Relaxed point defects in Mo3P4O14 (P-1)

Each is one defect in a periodic cell, named by the atoms that it adds and removes. Nearby atoms may have rearranged, and its site needn't be the most stable one. Unless it was free, the lattice is the bulk crystal's, which may come from another functional.

One Mo vacancy (Mo11O56P16, net moment 3.7 μB), relaxed in r2SCAN:
83
Lattice="10.1329 -0.038 0.0454 2.7363 -6.4137 -7.852 1.2829 -5.6813 -23.6292" pbc="T T T"
P 5.301 -10.259 -29.201
O 9.41 -9.651 -28.362
O 4.267 -9.86 -28.188
Mo 7.703 -8.904 -27.523
Mo 12.741 -8.948 -27.506
O 7.328 -10.69 -26.686
O 5.984 -8.233 -26.689
O 12.158 -10.612 -26.53
P 4.988 -7.634 -25.752
O 3.661 -8.45 -25.673
P 10.115 -7.572 -25.744
O 8.785 -8.374 -25.64
O 5.503 -7.475 -24.328
O 10.703 -7.495 -24.343
Mo 3.014 -9.071 -23.611
Mo 8.081 -9.09 -23.588
O 2.873 -6.977 -22.834
O 7.891 -7.011 -22.782
O 5.061 -5.847 -22.051
O 10.132 -6.003 -22.011
P 3.76 -6.475 -21.639
P 8.773 -6.486 -21.6
O 12.501 -9.731 -21.504
O 7.965 -5.261 -20.977
O 2.875 -5.379 -20.924
O 4.003 -7.569 -20.646
O 8.834 -7.49 -20.49
Mo 3.421 -9.233 -19.67
O 11.895 -8.32 -18.989
O 6.752 -8.529 -18.814
O 10.55 -6.388 -18.4
O 5.46 -6.506 -18.348
O 9.574 -8.713 -18.039
P 10.86 -7.922 -17.976
O 4.439 -8.779 -17.79
P 5.782 -7.986 -17.818
P 4.653 -5.281 -17.724
P 9.666 -5.292 -17.686
O 8.365 -5.92 -17.274
O 3.294 -5.763 -17.314
O 11.397 -7.862 -16.549
O 5.534 -4.756 -16.542
O 10.553 -4.79 -16.49
O 6.251 -7.862 -16.388
Mo 7.1 -6.092 -15.688
Mo 12.105 -6.113 -15.705
O 3.573 -7.349 -14.96
O 2.723 -4.272 -14.982
O 7.922 -4.292 -14.996
O 8.558 -7.215 -14.799
O 10.876 -6.408 -14.08
O 5.781 -6.262 -14.143
P 4.46 -6.865 -13.762
P 9.484 -6.831 -13.664
O 4.64 -3.393 -13.685
P 3.31 -4.195 -13.58
P 8.437 -4.133 -13.572
O 3.62 -5.689 -13.099
O 8.792 -5.546 -12.96
O 7.442 -3.534 -12.636
O 2.397 -3.697 -12.517
Mo 5.723 -2.863 -11.801
O 5.336 -4.661 -11.007
O 10.273 -4.557 -10.808
O 6.087 -6.953 -10.587
O 11.259 -6.81 -10.449
P 5.394 -5.668 -9.883
P 10.419 -5.634 -9.785
O 4.003 -6.091 -9.468
O 9.098 -6.237 -9.405
O 6.321 -5.285 -8.749
O 11.306 -5.15 -8.587
Mo 7.779 -6.407 -7.859
Mo 1.005 -3.024 -7.87
Mo 2.774 -6.386 -7.842
O 8.628 -4.637 -7.159
O 3.482 -4.638 -6.998
O 10.439 -3.72 -5.757
P 9.097 -4.514 -5.729
O 5.305 -3.786 -5.508
O 1.869 -1.528 -4.888
O 6.806 -1.424 -4.688
O 9.746 -2.389 -3.178
